Relaxed structures from a DFT study of these cases:
- MoCl5 adsorbed on a full inhibitor layer of trimethoxy(phenyl)silane (bound by SiPh(OMe)3 + H* → SiC8H11O2* + CH4O; 2.1 per nm²) on amorphous SiO2 with 4.1 OH per nm²
- the reaction O-H* + MoCl5 → O-MoCl4* + HCl at a full inhibitor layer of trimethoxy(phenyl)silane (bound by SiPh(OMe)3 + H* → SiC8H11O2* + CH4O; 2.1 per nm²) on amorphous SiO2 with 4.1 OH per nm²
- the reaction O-[C8H11O2Si]* + MoCl5 → O-MoCl4* + [C8H11O2Si]Cl at a full inhibitor layer of trimethoxy(phenyl)silane (bound by SiPh(OMe)3 + H* → SiC8H11O2* + CH4O; 2.1 per nm²) on amorphous SiO2 with 4.1 OH per nm²
- MoCl5 adsorbed on a full inhibitor layer of trimethoxy(phenyl)silane (bound by SiPh(OMe)3 + H* → SiC8H11O2* + CH4O; 2.1 per nm²), less one molecule per cell, on amorphous SiO2 with 4.1 OH per nm²
- the reaction O-H* + MoCl5 → O-MoCl4* + HCl at a full inhibitor layer of trimethoxy(phenyl)silane (bound by SiPh(OMe)3 + H* → SiC8H11O2* + CH4O; 2.1 per nm²), less one molecule per cell, on amorphous SiO2 with 4.1 OH per nm²
- the reaction O-[C8H11O2Si]* + MoCl5 → O-MoCl4* + [C8H11O2Si]Cl at a full inhibitor layer of trimethoxy(phenyl)silane (bound by SiPh(OMe)3 + H* → SiC8H11O2* + CH4O; 2.1 per nm²), less one molecule per cell, on amorphous SiO2 with 4.1 OH per nm²

They can include metastable forms and reference structures, such as a clean host or a free molecule. Learned potentials proposed many of the starting structures, and made any amorphous part.

A slab (C24Cl5H42MoO66Si32, net moment 1 μB), relaxed in r2SCAN+rVV10 with the first 34 atoms held:
170
Lattice="12.0481 0 0 -0.1842 12.0409 0 0 0 32.5" pbc="T T F"
H 6.495 8.504 6
H 1.397 2.37 6.221
H 5.891 4.253 6.189
H 11.44 11.547 6.236
O 0.269 11.591 6.618
O 0.771 2.226 6.933
O 8.161 3.645 7.092
H 10.633 4.226 7.212
Si 6.606 3.958 7.436
Si 6.571 8.685 7.449
Si 0.771 0.764 7.654
O 7.192 10.182 7.744
H 2.94 4.14 7.884
Si 9.444 3.98 8.027
O 5.941 2.668 8.148
O 7.549 7.546 8.092
O 5.076 8.57 8.086
O 2.237 0.405 8.21
O 6.488 5.182 8.481
O 9.145 0.083 8.704
O 11.695 0.874 8.784
O 9.067 5.368 8.81
O 3.884 10.753 8.875
O 9.703 2.679 8.951
Si 7.654 6.183 8.968
Si 7.948 10.878 9.001
Si 3.326 0.06 9.347
Si 10.2 1.178 9.301
Si 4.285 9.267 9.312
O 8.806 9.659 9.647
O 2.968 8.441 9.835
O 6.863 11.426 10.101
O 5.329 9.28 10.562
O 2.308 11.819 10.685
Si 3.006 4.296 9.332
O 3.013 5.892 9.47
O 4.472 1.163 9.662
Si 5.361 2.516 9.664
O 4.372 3.741 9.991
O 1.791 3.603 10.157
O 7.311 6.462 10.518
Si 2.852 7.025 10.577
O 6.533 2.638 10.79
O 10.356 1.106 10.904
Si 9.199 9.472 11.21
O 1.413 6.799 11.289
O 10.696 9.995 11.425
O 11.733 3.275 11.592
O 4.134 7.038 11.586
Si 1.3 3.321 11.678
O 9.016 7.965 11.736
Si 7.109 11.489 11.708
O 9.043 3.169 11.8
Si 10.456 2.354 11.947
Si 4.984 8.399 11.922
O 7.966 0.866 12.009
Si 7.602 2.434 11.992
Si 7.681 7.07 11.962
Si 2.012 0.299 12.132
O 8.175 10.353 12.1
O 1.979 1.934 12.22
O 0.322 11.834 12.33
O 6.415 7.943 12.523
O 1.709 4.585 12.647
Si 11.442 10.588 12.726
Si 1.171 6.128 12.751
O 5.879 11.346 12.755
O 4.004 9.264 12.872
O 8.018 5.914 13.02
O 0.313 9.362 13.237
O 11.705 6.148 13.333
O 2.752 11.628 13.263
O 10.749 1.783 13.425
O 7.045 2.737 13.489
H 4.277 5.691 13.637
O 1.937 7.18 13.745
O 10.343 11.187 13.768
Si 3.367 10.287 13.956
Si 1.147 8.499 14.325
Si 10.266 0.62 14.43
Si 5.943 11.312 14.408
Si 8.572 5.685 14.522
O 9.299 4.243 14.62
H 4.968 4.389 14.624
C 4.298 5.256 14.635
H 7.996 10.386 14.603
O 8.697 0.898 14.707
Si 7.376 1.838 14.827
H 3.297 4.926 14.915
Si 11.293 6.536 14.882
O 9.702 6.808 14.888
O 2.273 9.513 14.881
O 6.164 0.78 14.987
H 0.743 2.887 14.95
O 7.104 10.34 14.961
O 4.545 10.723 14.957
H 2.497 2.623 15.097
O 0.038 7.899 15.342
H 9.032 3.741 15.406
O 7.369 5.81 15.569
O 4.728 6.254 15.572
C 1.561 2.702 15.653
O 11.08 0.693 15.816
O 11.746 5.364 15.867
O 7.57 2.742 16.138
H 1.365 1.766 16.177
H 6.898 3.354 16.525
Si 6.047 5.994 16.476
H 5.322 8.866 16.453
O 1.692 3.77 16.595
O 10.178 10.384 16.613
H 2.629 6.7 16.96
H 8.796 8.917 16.987
Si 0.443 4.658 17.135
Si 10.837 11.778 17.144
O 5.964 4.53 17.238
H 0.517 9.531 17.311
C 5.846 8.664 17.379
C 9.709 9.315 17.43
H 9.739 4.932 17.467
H 10.462 8.524 17.472
H 7.938 11.985 17.465
H 3.981 3.957 17.57
C 6.253 7.36 17.683
O 0.321 11.585 17.672
H 9.392 3.222 17.825
Cl 3.695 0.728 17.939
O 11.388 3.701 17.85
H 1.958 10.368 17.897
C 2.184 6.763 17.95
C 0.874 10.307 17.991
H 5.82 10.718 17.991
C 10.033 4.067 18.075
C 4.883 4.215 18.13
C 6.122 9.709 18.25
C 8.564 0.436 18.326
C 1.127 5.913 18.306
H 9.485 9.654 18.446
C 9.958 0.491 18.454
H 3.523 8.322 18.578
H 5.201 3.371 18.739
H 4.663 5.063 18.785
C 6.926 7.129 18.89
C 2.696 7.68 18.86
H 0.625 10.024 19.017
H 9.882 4.315 19.129
H 7.247 6.123 19.143
H 6.659 0.94 19.183
C 7.738 0.994 19.293
C 6.796 9.465 19.443
C 10.497 1.126 19.578
C 0.6 6.019 19.6
H 11.571 1.204 19.682
C 7.189 8.172 19.769
Cl 1.99 2.798 19.863
H 11.846 5.356 19.906
Mo 3.2 0.86 20.093
C 2.157 7.769 20.14
H 7.022 10.287 20.112
C 8.292 1.612 20.41
C 1.104 6.942 20.508
C 9.674 1.675 20.552
Cl 4.157 10.962 20.617
H 7.708 7.981 20.7
H 2.562 8.487 20.845
Cl 1.239 11.986 21.121
H 7.646 2.037 21.169
Cl 4.678 1.988 21.352
H 10.111 2.16 21.418
H 0.686 7.005 21.507

A slab (C24Cl5H42MoO66Si32, net moment 1 μB), relaxed in r2SCAN+rVV10 with the first 34 atoms held:
170
Lattice="12.0481 0 0 -0.1842 12.0409 0 0 0 32.5" pbc="T T F"
H 6.495 8.504 6
H 1.397 2.37 6.221
H 5.891 4.253 6.189
H 11.44 11.547 6.236
O 0.269 11.591 6.618
O 0.771 2.226 6.933
O 8.161 3.645 7.092
H 10.633 4.226 7.212
Si 6.606 3.958 7.436
Si 6.571 8.685 7.449
Si 0.771 0.764 7.654
O 7.192 10.182 7.744
H 2.94 4.14 7.884
Si 9.444 3.98 8.027
O 5.941 2.668 8.148
O 7.549 7.546 8.092
O 5.076 8.57 8.086
O 2.237 0.405 8.21
O 6.488 5.182 8.481
O 9.145 0.083 8.704
O 11.695 0.874 8.784
O 9.067 5.368 8.81
O 3.884 10.753 8.875
O 9.703 2.679 8.951
Si 7.654 6.183 8.968
Si 7.948 10.878 9.001
Si 3.326 0.06 9.347
Si 10.2 1.178 9.301
Si 4.285 9.267 9.312
O 8.806 9.659 9.647
O 2.968 8.441 9.835
O 6.863 11.426 10.101
O 5.329 9.28 10.562
O 2.308 11.819 10.685
Si 2.999 4.297 9.328
O 3.014 5.893 9.456
O 4.469 1.164 9.66
Si 5.354 2.519 9.66
O 4.361 3.74 9.99
O 1.78 3.61 10.151
O 7.312 6.458 10.521
Si 2.855 7.022 10.567
O 6.525 2.656 10.779
O 10.344 1.101 10.906
Si 9.191 9.476 11.217
O 1.409 6.794 11.267
O 10.686 9.993 11.469
O 11.721 3.267 11.58
O 4.134 7.031 11.578
Si 1.286 3.316 11.668
O 9.005 7.966 11.743
Si 7.103 11.492 11.713
O 9.031 3.175 11.774
Si 10.437 2.357 11.94
Si 4.979 8.396 11.915
O 7.932 0.884 12.015
Si 7.586 2.454 11.985
Si 7.67 7.072 11.968
Si 1.998 0.298 12.127
O 8.182 10.372 12.096
O 1.971 1.934 12.214
O 0.305 11.843 12.317
O 6.405 7.945 12.525
O 1.68 4.58 12.644
Si 1.155 6.126 12.724
O 3.988 9.263 12.848
Si 11.43 10.609 12.759
O 5.875 11.324 12.757
O 7.979 5.919 13.041
O 11.68 6.18 13.288
O 0.304 9.388 13.288
O 2.716 11.616 13.269
O 10.722 1.811 13.433
O 7.031 2.804 13.47
H 4.366 5.565 13.554
O 1.929 7.162 13.725
O 10.379 11.233 13.835
Si 3.367 10.281 13.94
Si 1.155 8.481 14.324
Si 10.208 0.667 14.449
Si 5.935 11.354 14.414
O 9.3 4.222 14.486
Si 8.564 5.669 14.525
H 5.056 4.297 14.582
C 4.368 5.149 14.56
O 8.633 0.932 14.684
Si 7.33 1.907 14.817
H 3.366 4.804 14.816
Si 11.283 6.531 14.846
O 6.111 0.843 14.924
H 0.908 2.651 14.937
O 9.694 6.789 14.914
O 2.309 9.464 14.872
O 4.535 10.738 14.932
O 7.091 10.409 15.009
H 9.854 4.002 15.241
H 2.641 2.421 15.278
O 0.054 7.859 15.348
H 7.961 10.727 15.275
O 4.75 6.171 15.489
O 7.398 5.772 15.615
C 1.659 2.57 15.729
O 11.702 5.284 15.772
O 10.92 0.824 15.892
H 0.697 11.133 15.9
O 7.474 2.743 16.164
H 5.196 8.765 16.15
H 1.414 1.714 16.361
O 1.712 3.758 16.519
Si 6.035 5.987 16.46
H 6.822 3.361 16.56
O 9.654 10.69 16.651
H 8.594 8.958 16.929
C 0.881 10.875 16.947
Si 0.43 4.602 17.041
H 2.57 6.717 16.96
C 5.603 8.671 17.148
H 0.8 9.794 17.074
H 1.896 11.186 17.202
Si 10.533 11.949 17.239
O 5.945 4.58 17.319
H 9.364 3.424 17.386
C 9.383 9.518 17.429
H 10.28 8.898 17.496
H 3.98 3.943 17.614
C 6.085 7.436 17.59
H 5.279 10.739 17.6
H 7.903 0.583 17.666
O 11.4 3.599 17.736
H 9.896 5.063 17.842
O -0.045 11.537 17.807
C 10.054 3.991 18.013
C 2.126 6.711 17.953
C 5.641 9.789 17.971
C 4.833 4.315 18.186
C 1.066 5.843 18.251
Cl 4.096 0.868 18.448
H 9.044 9.785 18.434
C 8.438 0.868 18.566
C 9.822 0.682 18.65
H 4.535 5.222 18.719
H 3.487 8.199 18.69
H 5.148 3.561 18.906
C 6.597 7.346 18.892
C 2.657 7.545 18.93
H 9.827 3.764 19.056
H 6.976 6.396 19.259
C 6.141 9.683 19.264
H 6.658 1.57 19.532
C 7.728 1.428 19.621
C 0.544 5.854 19.551
Cl 1.794 2.723 19.657
C 6.618 8.458 19.725
C 10.47 1.04 19.838
H 11.778 5.185 19.81
H 11.536 0.881 19.933
H 6.172 10.557 19.906
Cl 2.101 10.827 20.112
C 2.138 7.523 20.222
Mo 2.841 0.914 20.401
C 1.073 6.687 20.53
H 7.011 8.373 20.732
C 8.391 1.79 20.789
C 9.763 1.588 20.901
H 2.571 8.152 20.991
H 0.661 6.677 21.532
Cl 4.703 1.288 21.591
H 7.835 2.221 21.615
H 10.283 1.854 21.814
Cl 1.598 0.988 22.352

A slab (C24Cl5H42MoO66Si32, net moment 1 μB), relaxed in r2SCAN+rVV10 with the first 34 atoms held:
170
Lattice="12.0481 0 0 -0.1842 12.0409 0 0 0 32.5" pbc="T T F"
H 6.495 8.504 6
H 1.397 2.37 6.221
H 5.891 4.253 6.189
H 11.44 11.547 6.236
O 0.269 11.591 6.618
O 0.771 2.226 6.933
O 8.161 3.645 7.092
H 10.633 4.226 7.212
Si 6.606 3.958 7.436
Si 6.571 8.685 7.449
Si 0.771 0.764 7.654
O 7.192 10.182 7.744
H 2.94 4.14 7.884
Si 9.444 3.98 8.027
O 5.941 2.668 8.148
O 7.549 7.546 8.092
O 5.076 8.57 8.086
O 2.237 0.405 8.21
O 6.488 5.182 8.481
O 9.145 0.083 8.704
O 11.695 0.874 8.784
O 9.067 5.368 8.81
O 3.884 10.753 8.875
O 9.703 2.679 8.951
Si 7.654 6.183 8.968
Si 7.948 10.878 9.001
Si 3.326 0.06 9.347
Si 10.2 1.178 9.301
Si 4.285 9.267 9.312
O 8.806 9.659 9.647
O 2.968 8.441 9.835
O 6.863 11.426 10.101
O 5.329 9.28 10.562
O 2.308 11.819 10.685
Si 2.995 4.298 9.329
O 3.009 5.893 9.468
O 4.472 1.162 9.663
Si 5.355 2.521 9.661
O 4.356 3.737 9.991
O 1.77 3.612 10.148
O 7.318 6.461 10.521
Si 2.852 7.026 10.576
O 6.529 2.665 10.78
O 10.351 1.105 10.906
Si 9.203 9.478 11.21
O 1.409 6.805 11.283
O 10.701 10.005 11.422
O 11.729 3.26 11.615
O 4.133 7.036 11.585
Si 1.295 3.323 11.672
O 9.019 7.97 11.738
Si 7.112 11.487 11.715
O 9.042 3.171 11.808
Si 4.983 8.398 11.919
O 7.948 0.879 11.985
Si 10.446 2.342 11.959
Si 7.594 2.445 11.98
Si 7.683 7.077 11.966
Si 2.012 0.31 12.125
O 8.194 10.37 12.096
O 1.996 1.945 12.209
O 0.315 11.866 12.309
O 6.412 7.947 12.522
O 1.698 4.59 12.639
Si 1.16 6.131 12.74
Si 11.459 10.602 12.711
O 5.903 11.331 12.786
O 3.993 9.27 12.853
O 8.007 5.928 13.037
O 0.365 9.384 13.184
O 11.689 6.165 13.314
O 2.737 11.634 13.265
O 10.722 1.769 13.445
O 7.028 2.748 13.475
H 4.337 5.576 13.566
O 1.93 7.17 13.745
O 10.401 11.179 13.803
Si 3.367 10.292 13.941
Si 1.154 8.51 14.292
Si 10.221 0.599 14.436
Si 5.948 11.318 14.444
Si 8.562 5.701 14.54
O 8.636 0.852 14.645
H 4.956 4.285 14.614
O 9.302 4.267 14.646
C 4.305 5.165 14.575
H 0.59 2.934 14.748
Si 7.351 1.839 14.804
H 2.34 2.609 14.824
H 3.286 4.86 14.814
Si 11.285 6.569 14.862
O 9.695 6.825 14.893
O 2.285 9.503 14.87
O 4.535 10.724 14.946
O 6.129 0.802 14.995
O 7.079 10.348 15.037
O 0.012 7.95 15.298
H 7.968 10.619 15.303
C 1.419 2.662 15.406
H 8.99 3.736 15.398
O 4.708 6.172 15.509
O 7.37 5.832 15.602
H 1.204 1.683 15.841
O 10.902 0.7 15.899
O 11.785 5.422 15.855
O 7.601 2.744 16.108
H 5.199 8.784 16.332
O 1.601 3.625 16.442
H 1.064 11.321 16.394
H 6.926 3.338 16.518
Si 6.003 5.96 16.457
O 9.57 10.56 16.579
H 8.61 8.759 16.779
H 2.189 6.998 16.871
Si 0.432 4.578 17.054
H 0.518 9.758 17.05
O 5.941 4.488 17.213
Si 10.374 11.84 17.231
H 3.942 3.896 17.344
C 5.633 8.615 17.31
C 9.326 9.364 17.333
C 0.787 10.785 17.306
H 7.659 0.083 17.518
H 9.78 5.03 17.516
H 10.256 8.803 17.452
O 11.332 3.641 17.733
C 6.076 7.337 17.668
C 2.032 6.771 17.921
H 5.405 10.663 17.898
H 9.316 3.388 18.017
C 4.793 4.114 17.993
H 1.646 10.762 17.978
O 11.758 11.435 17.978
C 10.067 4.169 18.131
C 5.745 9.677 18.196
C 1.242 5.676 18.295
H 8.908 9.599 18.315
C 8.108 0.561 18.383
C 9.501 0.6 18.511
H 5.062 3.227 18.566
H 3.247 8.415 18.579
H 4.518 4.918 18.681
Cl 1.96 1.866 18.806
C 6.626 7.15 18.942
C 2.642 7.569 18.881
H 10.1 4.48 19.178
H 6.974 6.165 19.24
H 6.205 1.056 19.25
C 7.284 1.111 19.357
C 6.289 9.476 19.461
C 10.044 1.197 19.655
C 1.098 5.397 19.661
H 11.119 1.233 19.781
C 6.726 8.21 19.835
H 0.489 4.555 19.974
H 6.381 10.308 20.149
C 2.488 7.275 20.232
Cl 3.512 11.355 20.169
C 7.842 1.707 20.483
C 9.225 1.746 20.633
C 1.723 6.183 20.623
Mo 2.267 1.015 20.79
H 7.149 8.051 20.82
H 2.969 7.9 20.976
H 7.199 2.128 21.247
H 9.667 2.199 21.513
Cl 0.688 11.43 21.487
H 1.606 5.944 21.674
Cl 4.018 1.917 21.902
Cl 0.918 2.49 21.944

A slab (C24H42O66Si32), relaxed in r2SCAN+rVV10 with the first 34 atoms held:
164
Lattice="12.0481 0 0 -0.1842 12.0409 0 0 0 30" pbc="T T F"
H 6.495 8.504 6
H 1.397 2.37 6.221
H 5.891 4.253 6.189
H 11.44 11.547 6.236
O 0.269 11.591 6.618
O 0.771 2.226 6.933
O 8.161 3.645 7.092
H 10.633 4.226 7.212
Si 6.606 3.958 7.436
Si 6.571 8.685 7.449
Si 0.771 0.764 7.654
O 7.192 10.182 7.744
H 2.94 4.14 7.884
Si 9.444 3.98 8.027
O 5.941 2.668 8.148
O 7.549 7.546 8.092
O 5.076 8.57 8.086
O 2.237 0.405 8.21
O 6.488 5.182 8.481
O 9.145 0.083 8.704
O 11.695 0.874 8.784
O 9.067 5.368 8.81
O 3.884 10.753 8.875
O 9.703 2.679 8.951
Si 7.654 6.183 8.968
Si 7.948 10.878 9.001
Si 3.326 0.06 9.346
Si 10.2 1.178 9.301
Si 4.285 9.267 9.312
O 8.806 9.659 9.647
O 2.968 8.441 9.835
O 6.863 11.426 10.101
O 5.329 9.28 10.562
O 2.308 11.819 10.685
Si 3.004 4.296 9.332
O 3.009 5.892 9.467
O 4.471 1.164 9.661
Si 5.36 2.518 9.663
O 4.372 3.743 9.99
O 1.792 3.601 10.158
O 7.309 6.463 10.517
Si 2.849 7.024 10.576
O 6.535 2.644 10.784
O 10.355 1.106 10.904
Si 9.194 9.476 11.214
O 1.409 6.796 11.288
O 10.687 10.002 11.445
O 11.734 3.27 11.591
O 4.133 7.035 11.584
Si 1.3 3.318 11.679
O 9.011 7.966 11.738
Si 7.107 11.494 11.708
O 9.045 3.171 11.799
Si 10.455 2.352 11.949
Si 4.982 8.396 11.918
O 7.964 0.871 12.002
Si 7.602 2.44 11.987
Si 7.676 7.071 11.961
Si 2.008 0.298 12.131
O 8.17 10.357 12.102
O 1.982 1.933 12.224
O 0.315 11.842 12.324
O 6.411 7.944 12.523
O 1.705 4.581 12.649
Si 1.164 6.124 12.749
Si 11.442 10.596 12.74
O 5.875 11.357 12.753
O 4.003 9.265 12.863
O 7.998 5.913 13.02
O 0.326 9.374 13.238
O 11.696 6.145 13.329
O 2.739 11.62 13.265
O 10.747 1.786 13.43
O 7.038 2.746 13.479
H 4.35 5.644 13.644
O 1.932 7.171 13.744
O 10.365 11.197 13.805
Si 3.367 10.282 13.95
Si 1.147 8.494 14.323
Si 10.258 0.635 14.446
Si 5.937 11.325 14.407
Si 8.559 5.697 14.521
O 9.288 4.257 14.618
O 8.68 0.898 14.691
H 4.932 4.333 14.692
C 4.301 5.229 14.651
H 8.004 10.438 14.679
Si 7.367 1.85 14.818
H 3.273 4.95 14.881
Si 11.274 6.547 14.873
O 9.685 6.829 14.866
O 2.289 9.49 14.875
O 4.541 10.729 14.949
O 6.152 0.796 14.981
O 7.091 10.351 14.967
H 0.898 2.978 15.143
O 0.024 7.906 15.331
H 9.034 3.758 15.41
H 2.58 2.597 15.581
O 7.369 5.831 15.584
O 4.722 6.223 15.594
O 11.027 0.751 15.857
O 11.699 5.368 15.869
C 1.584 2.806 15.978
O 7.571 2.756 16.126
H 1.374 11.646 16.25
H 5.32 8.836 16.359
H 6.906 3.364 16.529
Si 6.049 5.998 16.497
H 1.23 1.949 16.552
O 10.147 10.485 16.695
O 1.676 3.955 16.822
H 2.685 6.718 17.003
H 9.173 8.708 16.979
H 1.073 10.133 17.139
Si 0.381 4.844 17.233
C 1.235 11.207 17.243
Si 10.725 11.91 17.24
O 5.988 4.535 17.268
C 5.781 8.671 17.324
H 8.008 0.05 17.399
H 3.954 4.112 17.526
H 9.673 5.082 17.537
C 9.84 9.37 17.532
C 6.2 7.387 17.688
H 9.381 3.349 17.832
H 10.754 8.828 17.79
H 2.143 11.37 17.826
C 2.096 7.014 17.868
H 5.629 10.734 17.884
O 0.147 11.818 17.928
O 11.349 3.922 18.026
C 4.872 4.198 18.109
C 9.962 4.217 18.146
C 0.967 6.273 18.242
C 5.952 9.744 18.189
C 8.395 0.538 18.289
H 3.358 8.695 18.291
H 9.335 9.69 18.448
C 9.778 0.603 18.498
H 5.099 3.245 18.587
C 2.481 8.135 18.592
H 4.734 4.962 18.878
C 6.791 7.205 18.944
H 6.44 1.035 19.023
C 7.508 1.086 19.206
H 9.724 4.43 19.191
H 7.128 6.217 19.245
C 0.242 6.69 19.364
C 6.533 9.548 19.436
C 10.248 1.212 19.668
H 11.419 6.126 19.68
C 1.739 8.542 19.696
H 11.315 1.273 19.845
C 6.951 8.276 19.815
C 0.619 7.818 20.084
H 6.673 10.387 20.107
H 2.034 9.426 20.251
C 7.991 1.692 20.36
C 9.362 1.747 20.594
H 7.406 8.122 20.787
H 0.041 8.131 20.946
H 7.3 2.116 21.081
H 9.739 2.214 21.496

A slab (C24H42O66Si32), relaxed in r2SCAN+rVV10 with the first 34 atoms held:
164
Lattice="12.0481 0 0 -0.1842 12.0409 0 0 0 30" pbc="T T F"
H 6.495 8.504 6
H 1.397 2.37 6.221
H 5.891 4.253 6.189
H 11.44 11.547 6.236
O 0.269 11.591 6.618
O 0.771 2.226 6.933
O 8.161 3.645 7.092
H 10.633 4.226 7.212
Si 6.606 3.958 7.436
Si 6.571 8.685 7.449
Si 0.771 0.764 7.654
O 7.192 10.182 7.744
H 2.94 4.14 7.884
Si 9.444 3.98 8.027
O 5.941 2.668 8.148
O 7.549 7.546 8.092
O 5.076 8.57 8.086
O 2.237 0.405 8.21
O 6.488 5.182 8.481
O 9.145 0.083 8.704
O 11.695 0.874 8.784
O 9.067 5.368 8.81
O 3.884 10.753 8.875
O 9.703 2.679 8.951
Si 7.654 6.183 8.968
Si 7.948 10.878 9.001
Si 3.326 0.06 9.346
Si 10.2 1.178 9.301
Si 4.285 9.267 9.312
O 8.806 9.659 9.647
O 2.968 8.441 9.835
O 6.863 11.426 10.101
O 5.329 9.28 10.562
O 2.308 11.819 10.685
Si 3.015 4.293 9.329
O 3.025 5.889 9.459
O 4.471 1.162 9.659
Si 5.365 2.512 9.667
O 4.38 3.741 9.992
O 1.799 3.595 10.146
O 7.3 6.463 10.514
Si 2.853 7.02 10.566
O 6.531 2.618 10.799
O 10.344 1.102 10.904
Si 9.175 9.471 11.221
O 1.402 6.787 11.257
O 10.656 10.008 11.489
O 11.725 3.28 11.555
O 4.129 7.034 11.581
Si 1.292 3.315 11.661
O 8.994 7.962 11.749
Si 7.085 11.502 11.707
O 9.032 3.168 11.781
Si 10.448 2.363 11.932
Si 4.977 8.396 11.92
Si 7.595 2.439 12.014
Si 7.663 7.056 11.963
Si 1.991 0.29 12.129
O 7.953 0.864 12.058
O 8.135 10.345 12.108
O 1.956 1.926 12.218
O 0.301 11.826 12.332
O 6.403 7.934 12.528
O 1.705 4.58 12.628
Si 1.163 6.124 12.72
O 5.827 11.355 12.712
Si 11.405 10.613 12.785
O 4 9.261 12.868
O 7.983 5.883 13.006
O 11.696 6.119 13.304
O 0.248 9.379 13.326
O 2.718 11.609 13.262
O 10.757 1.816 13.414
O 7.052 2.789 13.502
H 4.63 5.66 13.651
O 1.92 7.188 13.703
O 10.327 11.243 13.838
Si 3.36 10.28 13.951
H 7.852 10.224 14.231
Si 1.134 8.482 14.347
Si 5.928 11.342 14.369
Si 10.274 0.702 14.475
O 9.278 4.212 14.538
Si 8.558 5.664 14.502
H 3.294 5.209 14.737
C 4.369 5.344 14.662
O 8.735 1.034 14.81
Si 11.271 6.496 14.849
O 6.186 0.802 14.932
Si 7.366 1.916 14.869
H 1.817 3.281 14.89
H 4.858 4.386 14.87
O 9.687 6.795 14.852
O 2.286 9.479 14.876
O 7.133 10.383 14.852
O 4.531 10.762 14.938
H 9.87 4.052 15.282
O 0.057 7.806 15.352
O 7.373 5.819 15.559
O 4.754 6.354 15.602
H 9.909 9.376 15.669
O 11.16 0.816 15.815
O 11.61 5.256 15.829
H 2.185 0.126 15.951
C 2.006 3.099 15.951
H 3.02 2.712 16.067
O 7.394 2.764 16.217
H 1.294 2.362 16.325
H 6.801 3.474 16.53
Si 6.095 6.145 16.491
H 4.868 8.826 16.524
O 1.914 4.32 16.691
C 10.069 9.662 16.707
O 11.288 10.399 16.824
C 1.981 11.876 17.007
H 9.206 10.239 17.055
H 2.055 10.791 17.076
Si 0.486 4.949 17.154
Si 11.336 11.989 17.163
H 2.838 6.802 17.327
C 5.633 8.813 17.291
H 10.154 8.758 17.311
H 9.212 1.826 17.359
O 6.002 4.745 17.36
H 3.021 0.294 17.505
C 6.349 7.636 17.533
O 0.982 0.303 17.647
H 3.967 4.624 17.821
H 5.364 10.885 17.78
O 11.61 3.9 17.986
C 2.051 7.191 17.968
C 5.912 9.974 18.001
C 0.847 6.488 18.102
C 9.343 1.356 18.324
C 4.944 4.488 18.289
C 10.365 0.424 18.523
C 7.341 7.649 18.524
H 3.185 8.926 18.52
H 5.042 3.454 18.621
C 2.244 8.398 18.628
H 7.913 6.748 18.728
C 11.894 7.031 18.917
H 10.953 6.501 19.038
C 6.906 9.975 18.972
H 0.676 2.512 19.059
H 7.704 2.438 19.177
C 0.006 3.357 19.232
H 5.032 5.151 19.154
C 7.614 8.807 19.239
C 8.487 1.711 19.361
C 1.233 8.929 19.422
H 7.142 10.886 19.511
C 0.033 8.243 19.569
H 11.177 3.004 19.774
H 0.518 4.115 19.833
C 10.319 11.891 19.794
H 1.383 9.879 19.923
H 8.391 8.81 19.996
H 11.108 11.166 19.971
H 11.29 8.653 20.187
C 8.645 1.14 20.618
C 9.655 0.206 20.834
H 7.984 1.419 21.43
H 9.596 11.801 21.815
